Relaxed structures: amorphous Al67Ti33 oxide

A learned potential made each cell by melting and quenching, and DFT then relaxed it at 0 K.

A cell of the glass, with its volume free (24 Al, 60 O and 12 Ti atoms), relaxed in r2SCAN+rVV10:
96
Lattice="10.1955 0 0 0 10.1955 0 0 0 10.1955" pbc="T T T"
O 3.006 5.234 0.026
O 8.472 5.348 0.131
O 1.807 2.951 0.724
Ti 7.372 2.038 0.849
O 6.224 6.871 0.768
O 8.374 0.296 0.874
Al 6.858 5.156 0.943
O 0.809 5.722 1.034
O 5.808 1.023 1.098
O 9.034 3.077 1.21
O 3.814 9.871 1.307
Al 0.352 2.167 1.409
Al 2.875 8.408 1.528
O 6.457 3.525 1.635
Ti 2.282 4.489 1.71
Ti 9.455 4.907 1.785
O 3.956 7.256 2.289
Al 5.738 7.417 2.385
Al 5.038 0.112 2.541
O 7.857 5.46 2.47
O 0.435 0.969 2.559
O 3.925 4.217 2.592
O 6.402 9.07 2.578
Al 7.99 9.93 2.561
O 0.654 3.835 2.713
O 1.658 8.511 2.809
Al 5.366 3.278 2.97
O 7.711 1.361 3.25
O 4.941 1.669 3.422
O 2.16 5.54 3.497
O 5.694 6.004 3.461
Al 0.627 9.821 3.532
O 10.047 6.366 3.632
O 9.178 9.115 3.571
Al 3.935 5.841 3.747
Al 1.501 7.109 3.934
O 4.297 9.687 4.149
Al 7.281 5.375 4.243
O 8.874 4.134 4.426
Al 0.462 4.736 4.385
O 6.294 3.613 4.463
O 7.576 7.135 4.609
O 1.789 0.206 4.738
Ti 8.259 2.408 4.662
Al 9.214 7.691 4.685
O 3.184 7.33 4.881
Al 4.724 0.981 5.031
Al 2.941 9.081 5.082
O 0.807 8.178 5.218
O 9.739 1.568 5.377
O 1.257 3.544 5.51
O 4.167 5.157 5.457
Ti 1.736 1.773 5.735
O 3.489 1.963 5.773
Al 5.57 4.256 6.039
O 0.606 5.76 5.985
O 6.935 5.317 6.113
O 5.844 0.459 6.27
Al 7.23 7.028 6.439
O 7.683 2.303 6.471
Al 3.914 6.65 6.474
O 8.961 7.61 6.555
O 5.528 7.744 6.565
O 3.409 9.406 6.775
Al 0.542 7.388 6.927
Al 9.398 1.789 7.159
Ti 0.843 4.407 7.249
O 5.289 3.189 7.441
Al 5.129 9.334 7.351
O 1.102 1.511 7.466
O 2.395 7.089 7.472
Ti 6.442 1.755 7.748
O 9.657 3.481 7.734
O 4.512 5.708 7.913
O 0.743 8.943 8.046
O 8.633 0.482 8.111
O 2.302 3.74 8.245
O 7.262 6.859 8.345
Ti 2.477 8.816 8.418
O 0.283 6.152 8.52
O 5.542 0.336 8.663
O 4.555 8.248 8.897
Ti 4.203 4.125 9
Ti 5.585 6.761 9.12
O 2.892 0.326 9.182
Ti 2.004 1.972 9.172
Al 8.828 6.635 9.199
O 7.179 2.394 9.33
Ti 9.431 9.918 9.53
O 3.968 2.422 9.723
O 5.666 4.829 9.809
Al 1.626 6.303 9.761
O 9.185 8.189 9.904
O 0.476 1.151 9.997
Al 4.493 0.686 10.086
O 2.163 7.935 10.171

A cell of the glass, with its volume free (26 Al, 65 O and 13 Ti atoms), relaxed in r2SCAN+rVV10:
104
Lattice="10.3794 0 0 0 10.3794 0 0 0 10.3794" pbc="T T T"
O 4.335 9.791 0.07
Al 0.29 8.979 0.164
O 5.442 2.048 0.493
O 8.025 1.323 0.796
Ti 7.189 3.082 0.772
Ti 5.15 5.401 0.902
Ti 1.422 3.052 1.042
O 1.002 6.285 0.965
O 8.693 8.156 1.107
Al 2.864 9.402 1.187
Al 8.099 9.845 1.248
Al 5.141 0.491 1.367
Al 8.379 6.519 1.574
O 6.362 9.514 1.574
O 0.347 1.815 1.675
O 1.066 9.001 1.761
O 8.496 3.492 2.042
O 3.5 0.404 2.15
O 6.649 6.629 2.084
O 6.071 4.048 2.194
O 3.848 8.204 2.292
O 4.201 5.606 2.411
Al 9.123 1.796 2.456
O 1.63 4.17 2.558
Al 0.838 5.763 2.627
Al 5.64 8.191 2.639
O 9.457 5.785 2.738
O 8.605 0.093 2.882
O 6.207 1.408 3.075
O 3.693 2.613 3.243
Al 5.385 2.898 3.406
Al 5.99 5.507 3.514
Al 3.437 6.853 3.545
O 1.631 7.078 3.453
Al 0.862 8.676 3.477
Al 2.872 1 3.7
Al 8.872 4.357 3.747
Al 7.204 0.229 4.014
O 5.95 9.333 4.048
O 5.246 7.028 4.124
O 1.732 10.023 4.135
O 9.011 2.476 4.151
Al 2.639 3.662 4.227
O 1.6 2.196 4.448
O 7.527 5.348 4.463
O 5.379 4.199 4.625
O 2.923 5.341 4.669
O 9.988 8.478 4.705
O 10.301 4.479 4.829
O 3.744 0.374 5.218
O 3.386 7.858 5.394
Ti 0.05 2.531 5.525
Ti 5.008 8.727 5.546
O 7.668 0.2 5.704
O 3.585 2.939 5.886
O 6.019 2.173 6.119
Al 2.786 6.332 6.106
Ti 1.754 10.362 6.055
O 0.188 0.809 6.151
O 9.069 6.385 6.22
Ti 7.318 6.194 6.293
O 6.5 7.911 6.337
Ti 10.171 8.025 6.395
Ti 5.047 3.863 6.471
Al 0.012 5.121 6.499
O 1.1 6.497 6.477
Al 7.644 1.714 6.655
Ti 4.366 1.268 6.77
O 8.97 2.81 6.844
O 0.903 3.558 6.96
O 1.288 8.946 6.965
O 5.367 10.013 7.007
O 4.032 5.461 7.111
O 6.771 4.621 7.165
Al 7.194 9.582 7.317
O 8.792 8.703 7.526
O 2.685 0.817 7.605
O 4.694 2.663 8.136
O 7.657 0.794 8.162
O 9.659 4.981 8.204
O 4.032 7.864 8.231
O 7.516 6.543 8.303
Al 10.118 3.224 8.379
Ti 3.766 6.181 8.832
O 0.13 1.556 8.941
Al 7.896 4.867 8.923
O 2.028 6.041 8.882
Al 1.781 0.907 9.133
O 6.78 8.887 9.087
O 10.316 7.702 9.327
Ti 8.382 7.831 9.255
O 8.402 3.092 9.443
Al 8.793 1.187 9.462
Al 5.087 8.577 9.456
Al 4.234 2.803 9.792
Ti 0.409 5.882 9.763
O 1.784 9.792 10.026
O 0.567 3.904 10.092
O 3.956 4.531 10.149
O 9.229 9.948 10.134
O 2.638 2.112 10.194
O 6.564 4.545 10.157
O 8.728 5.919 10.325
O 4.975 6.941 10.29

A cell of the glass, with its volume free (26 Al, 65 O and 13 Ti atoms), relaxed in r2SCAN+rVV10:
104
Lattice="10.4996 0 0 0 10.4996 0 0 0 10.4996" pbc="T T T"
O 9.379 1.329 0.296
O 9.977 7.368 0.336
O 6.772 1.458 0.389
O 4.173 2.475 0.43
O 4.594 10.466 0.417
O 9.325 4.408 0.627
O 1.614 0.259 0.694
Al 2.424 1.899 0.821
O 1.522 3.422 0.86
O 7.135 5.761 1.09
Ti 5.402 1.676 1.418
O 1.221 6.083 1.544
Al 7.589 8.795 1.643
Al 0.242 4.382 1.656
Al 5.668 6.526 1.72
Al 4.519 9.388 1.762
O 5.9 8.326 1.921
Al 9.013 1.134 2.01
O 3.017 8.621 1.983
Al 10.026 7.104 2.102
O 4.058 6.047 2.337
Ti 1.292 10.006 2.399
O 7.744 10.381 2.416
Al 2.53 7.003 2.476
O 8.184 2.527 2.643
O 8.395 7.628 2.633
O 0.531 8.438 2.601
O 2.749 1.727 2.668
O 5.498 3.191 2.721
O 10.461 0.588 2.82
O 4.961 0.262 2.95
O 9.731 5.633 3.116
O 0.309 3.422 3.186
O 6.299 5.83 3.421
Al 1.906 2.983 3.616
Al 8.058 6.159 3.748
Al 6.583 0.06 3.773
Ti 4.729 4.793 3.786
Ti 7.06 3.087 3.87
O 2.864 4.403 3.908
O 2.219 7.148 4.237
O 2.33 9.918 4.203
Ti 3.386 0.853 4.355
Al 10.003 4.306 4.516
O 8.209 4.413 4.648
O 6.784 1.503 4.691
O 6.478 9.125 4.67
O 2.034 2.056 5.143
O 5.512 3.673 5.206
Al 2.438 5.705 5.257
O 8.452 7.013 5.28
Al 2.181 8.544 5.326
O 4.255 5.774 5.399
O 0.832 4.993 5.46
O 4.446 0.789 5.73
Ti 7.835 8.669 5.719
O 8.957 10.15 5.676
O 9.868 2.964 5.91
O 3.466 8.571 6.522
O 0.901 8.937 6.492
Ti 5.484 2.119 6.624
Al 0.936 2.379 6.569
Al 5.255 5.02 6.687
O 6.564 7.669 6.77
O 2.068 6.518 6.918
Ti 8.424 3.672 6.993
O 7.001 5.03 6.962
O 7.181 2.315 7.056
O 9.378 5.411 7.161
Al 7.966 6.532 7.179
Al 4.913 7.94 7.199
Ti 9.748 10.15 7.298
O 4.683 3.562 7.506
Ti 0.675 5.421 7.496
O 0.614 0.974 7.586
O 1.527 3.66 7.618
O 8.767 8.423 7.584
O 4.712 6.312 7.89
Ti 1.764 8.297 8.018
O 8.478 0.481 8.381
O 4.993 1.386 8.466
O 0.274 7.148 8.512
O 8.896 3.311 8.707
O 5.35 8.902 8.674
O 2.721 9.855 8.745
O 7.785 6.594 9.048
O 0.186 9.458 9.057
Al 4.403 10.346 9.148
Al 1.328 0.371 9.295
Al 4.824 3.125 9.287
Al 9.305 8.126 9.344
O 0.815 5.034 9.422
O 2.18 1.921 9.5
Al 1.893 3.667 9.454
Al 3.932 6.144 9.459
Ti 8.168 1.777 9.569
O 3.536 4.445 9.585
O 2.534 7.206 9.644
Al 6.468 7.787 9.575
O 6.484 3.719 9.736
Ti 7.84 4.903 10.243
Al 0.956 6.581 10.209
O 7.766 8.747 10.379
O 5.207 6.853 10.451

A cell of the glass, with its volume free (24 Al, 60 O and 12 Ti atoms), relaxed in r2SCAN+rVV10:
96
Lattice="10.2742 0 0 0 10.2742 0 0 0 10.2742" pbc="T T T"
O 7.797 3.123 0.095
O 2.837 2.609 0.246
Al 5.38 5.81 0.278
Ti 8.036 4.787 0.521
O 0.691 7.562 0.469
O 1.893 0.064 0.825
O 2.096 5.053 0.791
Al 0.172 0.605 0.989
O 5.135 7.449 0.963
Al 5.677 0.197 1.106
O 5.61 1.932 1.096
Al 9.301 7.94 1.184
O 5.77 4.712 1.534
O 0.304 2.312 1.572
Ti 1.929 3.513 1.706
O 7.742 6.847 1.705
O 9.437 9.662 1.85
Ti 1.437 6.487 1.938
O 6.803 9.478 2.034
Al 5.148 3.23 2.153
Al 6.325 7.817 2.245
O 8.636 4.416 2.36
Al 2.543 9.623 2.38
O 4.295 10.02 2.373
O 2.469 7.84 2.457
O 10.051 6.962 2.618
Al 9.299 2.816 2.709
O 3.43 3.016 2.704
O 8.09 1.59 2.961
O 1.262 4.751 3.026
Al 8.135 9.969 3.217
O 1.401 0.195 3.435
Ti 8.564 6.069 3.427
O 5.587 2.776 3.795
O 5.345 7.952 3.77
O 8.051 8.086 4
Al 5.045 9.776 3.989
O 0.033 2.597 4.208
O 6.598 0.195 4.437
Al 6.993 1.922 4.356
O 7.011 5.652 4.446
Al 3.926 2.502 4.464
O 4.204 5.306 4.505
O 3.804 0.657 4.637
Al 0.806 4.143 4.646
O 9.419 5.089 4.71
Al 5.479 6.466 4.732
O 9.203 10.199 4.72
Ti 0.486 0.835 4.819
O 2.475 3.332 5.156
O 7.792 2.988 5.49
O 0.086 8.015 5.64
Ti 8.681 8.5 5.752
Al 8.026 4.87 5.895
Ti 3.138 5.051 5.91
O 1.253 5.305 5.852
O 1.705 0.401 6.168
O 4.723 2.198 6.238
O 2.85 7.022 6.433
O 5.393 6.962 6.394
Al 1.105 6.919 6.456
Ti 3.561 0.721 6.556
O 8.1 6.742 6.662
O 4.356 9.494 6.804
O 9.853 1.476 6.895
O 6.547 4.737 7.018
Al 8.516 2.576 7.067
O 9.172 4.214 7.299
O 3.982 4.358 7.322
O 8.088 9.425 7.264
Al 5.557 3.27 7.4
Al 4.125 7.831 7.353
Ti 6.66 6.466 7.758
Ti 0.814 0.601 7.943
O 7.053 2.24 7.947
O 0.629 6.534 8.103
O 0.628 9.146 8.166
O 2.613 1.033 8.369
O 1.547 3.939 8.503
Al 0.072 4.882 8.459
O 5.503 7.797 8.602
O 2.998 8.041 8.931
O 4.945 2.885 9.043
Ti 8.326 9.844 9.03
Ti 3.232 3.993 9.142
Al 1.26 7.813 9.123
O 6.838 5.724 9.541
O 9.854 0.721 9.567
O 4.008 5.543 9.57
Al 6.488 2.15 9.7
O 6.915 0.385 9.911
Al 4.437 8.333 9.875
O 8.556 8.339 9.867
O 9.578 5.139 10.024
Al 3.094 0.931 10.065
O 4.43 10.059 10.137

A cell of the glass, with its volume free (24 Al, 60 O and 12 Ti atoms), relaxed in r2SCAN+rVV10:
96
Lattice="10.1334 0 0 0 10.1334 0 0 0 10.1334" pbc="T T T"
O 0.797 7.176 0.004
O 8.15 5.866 0.111
O 3.165 8.447 0.121
O 6.499 0.564 0.388
Al 8.665 4.226 0.36
Ti 2.431 0.249 0.597
Al 7.978 1.31 0.682
Ti 4.516 4.492 0.696
O 5.954 8.099 0.746
O 7.569 3.022 0.995
O 0.126 3.894 1.041
O 8.494 8.111 0.964
O 1.691 1.928 1.293
O 2.908 4.909 1.334
Ti 6.872 6.637 1.318
O 1.017 9.576 1.358
O 4.874 2.578 1.477
Ti 4.379 8.419 1.537
O 5.962 4.91 1.837
Ti 1.05 7.823 1.846
O 3.941 0.075 1.864
Al 1.285 4.814 1.965
O 8.688 0.705 2.178
Al 8.531 9.107 2.371
Al 6.342 3.257 2.505
O 0.332 6.154 2.53
O 2.733 7.672 2.557
O 7.78 6.483 2.965
O 5.111 7.261 2.952
Al 4.465 1.581 3.117
Al 1.415 2.178 3.118
O 6.437 1.442 3.195
O 9.892 8.423 3.254
O 7.105 8.881 3.447
O 7.886 3.454 3.528
O 1.435 3.931 3.49
Al 8.485 1.781 3.562
O 2.779 1.429 3.821
O 4.874 3.297 3.875
Al 9.33 6.847 3.927
O 0.07 1.638 4.106
Al 3.714 7.464 4.152
Al 6.565 7.115 4.272
Ti 6.456 0.04 4.503
O 4.671 0.261 4.451
O 3.264 5.763 4.581
Al 1.616 5.085 4.84
Al 4.624 4.678 4.935
O 6.237 5.376 4.852
O 2.521 8.621 4.94
O 8.14 0.896 5.056
Al 7.437 4.107 5.08
O 0.601 6.507 5.051
Al 3.025 0.205 5.186
O 8.107 7.247 5.291
O 5.174 7.875 5.276
Al 10.005 0.686 5.685
Al 1.12 8.018 5.839
O 8.925 4.408 5.921
O 6.704 2.775 6.05
O 9.831 9.037 6.042
O 1.629 0.798 6.215
O 1.689 4.251 6.349
O 6.574 9.857 6.461
Al 7.448 1.263 6.836
O 4.521 4.813 6.815
Al 8.409 8 6.919
Al 5.213 8.682 6.887
O 3.865 9.943 6.878
O 3.846 2.461 7.075
O 9.194 1.188 7.245
Ti 5.587 3.197 7.541
O 1.578 7.683 7.478
Ti 8.697 4.847 7.623
O 6.639 7.548 7.562
Ti 2.746 3.983 7.701
Ti 2.797 0.977 7.823
O 6.85 4.726 7.851
O 9.157 6.579 7.89
O 4.19 7.529 7.905
Ti 5.472 6.208 8.062
O 6.438 1.764 8.285
O 8.902 8.87 8.543
Al 9.824 0.209 8.597
O 1.82 2.709 8.694
O 2.747 5.442 8.823
O 1.451 0.123 8.93
O 9.382 3.769 8.912
Ti 2.439 7.236 8.898
O 4.791 3.401 9.297
O 3.794 0.903 9.436
Al 9.185 7.395 9.606
O 5.316 5.931 9.849
O 9.474 1.358 9.889
Al 5.308 1.676 9.974
Al 0.625 2.626 9.993
